Relaxed surfaces of Ir5Pt4 (I4/mmm)

Miller indices refer to the conventional cell with roughly a = 8.3 Å, c = 3.9 Å. A slab's termination, or an adsorbate's site, needn't be the most stable one. Unless it was free, the lattice is the bulk crystal's, which may come from another functional.

A (301) slab (25 Ir and 20 Pt atoms), relaxed in r2SCAN:
45
Lattice="8.2451 0 0 4.1131 7.1459 0 0 0 23.378" pbc="T T F"
Pt 1.385 0.801 7.211
Pt 6.844 0.836 7.197
Ir 5.495 3.177 7.248
Pt 4.139 5.515 7.197
Pt 9.574 5.536 7.176
Ir 4.096 0.811 7.284
Ir 2.747 3.146 7.284
Ir 8.222 3.213 7.268
Ir 6.886 5.523 7.268
Ir 2.731 1.579 9.439
Ir 5.471 1.6 9.401
Ir 4.116 3.944 9.401
Ir 8.269 1.568 9.464
Pt 9.63 3.945 9.508
Pt 6.841 3.956 9.465
Ir 5.484 6.384 9.464
Pt 8.223 6.378 9.508
Pt 11.008 6.365 9.5
Pt 4.099 2.37 11.613
Ir 0 0 11.689
Ir 2.711 0.011 11.665
Ir 1.362 2.345 11.665
Pt 6.9 2.327 11.689
Pt 5.458 4.819 11.689
Ir 10.996 4.801 11.712
Ir 9.647 7.135 11.712
Pt 8.26 4.776 11.765
Pt 1.35 0.781 13.878
Pt 4.135 0.768 13.87
Ir 6.875 0.762 13.914
Pt 2.728 3.201 13.87
Pt 5.517 3.19 13.912
Ir 4.09 5.578 13.914
Ir 9.627 5.566 13.939
Ir 8.242 3.202 13.977
Ir 6.887 5.546 13.977
Ir 5.472 1.622 16.11
Ir 4.136 3.933 16.11
Ir 6.864 3.969 16.13
Ir 9.612 4 16.094
Ir 8.262 6.335 16.094
Pt 2.784 1.61 16.202
Pt 8.219 1.631 16.181
Pt 5.514 6.31 16.181
Pt 10.974 6.345 16.167

A (110) slab (15 Ir and 12 Pt atoms), relaxed in r2SCAN:
27
Lattice="3.8823 0 0 1.9412 5.8368 0 0 0 29.8169" pbc="T T F"
Pt 3.882 1.928 7.201
Pt 1.941 3.909 7.201
Ir 1.941 0 7.27
Ir 0 0 9.043
Ir 1.941 1.915 9.064
Ir 3.882 3.922 9.064
Ir 1.941 0 10.967
Pt 3.882 1.904 10.981
Pt 1.941 3.932 10.981
Ir 0 0 13.011
Pt 1.941 1.914 12.997
Pt 3.882 3.923 12.997
Ir 1.941 0 14.908
Ir 3.882 1.901 14.908
Ir 1.941 3.936 14.908
Ir 0 0 16.806
Pt 1.941 1.914 16.82
Pt 3.882 3.923 16.82
Pt 3.882 1.904 18.836
Pt 1.941 3.932 18.836
Ir 1.941 0 18.85
Ir 0 0 20.773
Ir 1.941 1.915 20.753
Ir 3.882 3.922 20.753
Ir 1.941 0 22.546
Pt 3.882 1.928 22.616
Pt 1.941 3.909 22.616

A (411) slab (30 Ir and 24 Pt atoms), relaxed in r2SCAN:
54
Lattice="8.2451 0 0 1.3899 9.0154 0 0 0 24.3823" pbc="T T F"
Pt 1.365 2.135 7.262
Ir 6.885 2.068 7.325
Pt 4.144 2.174 7.282
Ir 1.41 8.945 7.836
Ir 4.145 8.938 7.856
Ir 6.887 8.968 7.86
Pt 5.475 6.693 8.317
Ir 2.802 6.732 8.421
Pt 8.298 6.723 8.361
Pt 6.867 4.381 8.813
Pt 1.412 4.421 8.861
Ir 4.118 4.421 8.9
Ir 5.492 2.142 9.513
Ir 8.243 2.103 9.507
Ir 2.769 2.158 9.558
Ir 8.264 8.805 10.112
Pt 2.752 8.793 10.169
Pt 5.535 8.837 10.204
Ir 1.393 6.441 10.775
Pt 4.132 6.448 10.788
Pt 6.91 6.457 10.773
Ir 5.486 4.169 11.248
Ir 2.771 4.198 11.283
Ir 8.297 4.199 11.281
Pt 6.849 1.883 11.802
Pt 1.415 1.934 11.862
Ir 4.123 1.926 11.854
Pt 1.365 8.539 12.52
Ir 6.902 8.547 12.528
Pt 4.176 8.59 12.58
Ir 2.728 6.274 13.101
Ir 5.539 6.303 13.134
Ir 8.254 6.275 13.099
Ir 1.387 4.032 13.607
Pt 4.115 4.016 13.609
Pt 6.893 4.025 13.594
Pt 5.49 1.636 14.179
Pt 8.273 1.68 14.213
Ir 2.761 1.668 14.27
Ir 8.256 8.315 14.824
Ir 5.533 8.331 14.869
Ir 2.782 8.37 14.876
Pt 1.368 6.052 15.521
Ir 6.907 6.052 15.483
Pt 4.158 6.092 15.57
Ir 8.223 3.741 15.961
Pt 2.727 3.75 16.021
Pt 5.55 3.78 16.065
Ir 1.369 1.528 16.547
Ir 4.138 1.505 16.523
Ir 6.88 1.535 16.526
Pt 1.415 8.338 17.12
Pt 6.881 8.299 17.1
Ir 4.14 8.405 17.057

A (211) slab (40 Ir and 32 Pt atoms), relaxed in r2SCAN:
72
Lattice="8.2451 0 0 2.7421 11.9928 0 0 0 25.0816" pbc="T T F"
Ir 2.732 11.52 7.416
Ir 5.452 11.535 7.407
Ir 8.26 11.545 7.375
Pt 1.352 1.676 8.139
Pt 4.128 1.653 8.144
Ir 6.876 1.599 8.214
Pt 2.71 7.604 8.212
Pt 5.534 7.595 8.192
Ir 8.277 7.635 8.253
Ir 9.587 9.816 8.789
Pt 5.537 3.827 8.914
Pt 4.096 9.812 8.935
Pt 6.889 9.843 8.882
Pt 2.718 3.831 8.953
Ir 8.209 3.763 9.002
Ir 6.903 5.942 9.649
Ir 9.605 5.952 9.726
Ir 4.119 5.971 9.795
Ir 5.51 0.01 9.914
Ir 8.235 0.01 9.938
Ir 2.71 0.008 9.955
Ir 1.366 2.219 10.817
Pt 6.87 2.212 10.843
Ir 2.747 8.171 10.761
Pt 5.47 8.189 10.815
Pt 8.247 8.157 10.792
Pt 4.089 2.226 10.864
Ir 2.732 4.497 11.572
Pt 5.467 4.479 11.642
Pt 8.253 4.499 11.581
Pt 9.625 10.43 11.625
Ir 4.102 10.469 11.653
Pt 6.826 10.467 11.713
Ir 8.271 0.639 12.512
Ir 2.731 0.66 12.548
Ir 4.124 6.596 12.534
Ir 9.641 6.617 12.505
Ir 5.459 0.639 12.576
Ir 6.829 6.617 12.57
Pt 1.388 2.777 13.439
Pt 2.771 8.781 13.369
Ir 5.495 8.78 13.428
Ir 4.123 2.76 13.509
Pt 6.847 2.757 13.5
Pt 8.218 8.819 13.457
Pt 2.766 5.03 14.217
Pt 8.23 5.044 14.238
Ir 5.489 5.037 14.265
Pt 4.127 11.06 14.266
Ir 6.851 11.078 14.321
Pt 9.595 11.092 14.29
Ir 4.145 7.248 15.126
Ir 6.865 7.246 15.144
Ir 9.591 7.246 15.167
Ir 2.737 1.285 15.287
Ir 5.496 1.304 15.355
Ir 8.197 1.314 15.433
Pt 4.137 3.425 16.129
Ir 6.891 3.493 16.079
Pt 5.501 9.437 16.147
Pt 1.318 3.429 16.168
Pt 2.709 9.406 16.199
Ir 8.255 9.433 16.292
Ir 9.565 11.614 16.828
Pt 2.727 5.604 16.938
Pt 5.503 5.58 16.942
Ir 8.225 5.657 16.868
Pt 6.887 11.645 16.869
Pt 4.063 11.654 16.889
Ir 4.145 7.714 17.675
Ir 6.866 7.729 17.665
Ir 9.582 7.704 17.707
